Relaxed crystal structures

Nb8O12F (P-1), no spin, relaxed in r2SCAN:
{"group": "P-1", "cell": {"a": 9.379, "b": 5.197, "c": 5.467, "alpha": 89.47, "beta": 118.13, "gamma": 89.78}, "sites": [["F", "1a", 0, 0, 0], ["Nb", "2i", 0.8407, 0.95, 0.5898], ["Nb", "2i", 0.6613, 0.9631, 0.9647], ["Nb", "2i", 0.6682, 0.5295, 0.4699], ["Nb", "2i", 0.8232, 0.5414, 0.0213], ["O", "2i", 0.7225, 0.1964, 0.7338], ["O", "2i", 0.7483, 0.3031, 0.2526], ["O", "2i", 0.8975, 0.8678, 0.2852], ["O", "2i", 0.5889, 0.8857, 0.2697], ["O", "2i", 0.5679, 0.6193, 0.7541], ["O", "2i", 0.9251, 0.5847, 0.7464]]}

Nb16O24F (P-1), no spin, relaxed in r2SCAN:
{"group": "P-1", "cell": {"a": 9.378, "b": 7.452, "c": 7.425, "alpha": 88.98, "beta": 109.53, "gamma": 109.36}, "sites": [["F", "1a", 0, 0, 0], ["Nb", "2i", 0.8418, 0.7661, 0.8007], ["Nb", "2i", 0.8292, 0.2534, 0.2966], ["Nb", "2i", 0.6674, 0.9679, 0.0128], ["Nb", "2i", 0.661, 0.4628, 0.5027], ["Nb", "2i", 0.67, 0.5094, 0.9674], ["Nb", "2i", 0.6652, 0.0061, 0.4685], ["Nb", "2i", 0.8294, 0.2912, 0.7494], ["Nb", "2i", 0.8328, 0.785, 0.2527], ["O", "2i", 0.7361, 0.9746, 0.7734], ["O", "2i", 0.7449, 0.4795, 0.2795], ["O", "2i", 0.7502, 0.2781, 0.9802], ["O", "2i", 0.7517, 0.7809, 0.4821], ["O", "2i", 0.9239, 0.0752, 0.2247], ["O", "2i", 0.9201, 0.5701, 0.6796], ["O", "2i", 0.5682, 0.0713, 0.1876], ["O", "2i", 0.5801, 0.586, 0.6897], ["O", "2i", 0.5693, 0.6874, 0.0722], ["O", "2i", 0.5678, 0.1886, 0.5731], ["O", "2i", 0.9266, 0.6635, 0.0679], ["O", "2i", 0.9258, 0.1873, 0.5731]]}
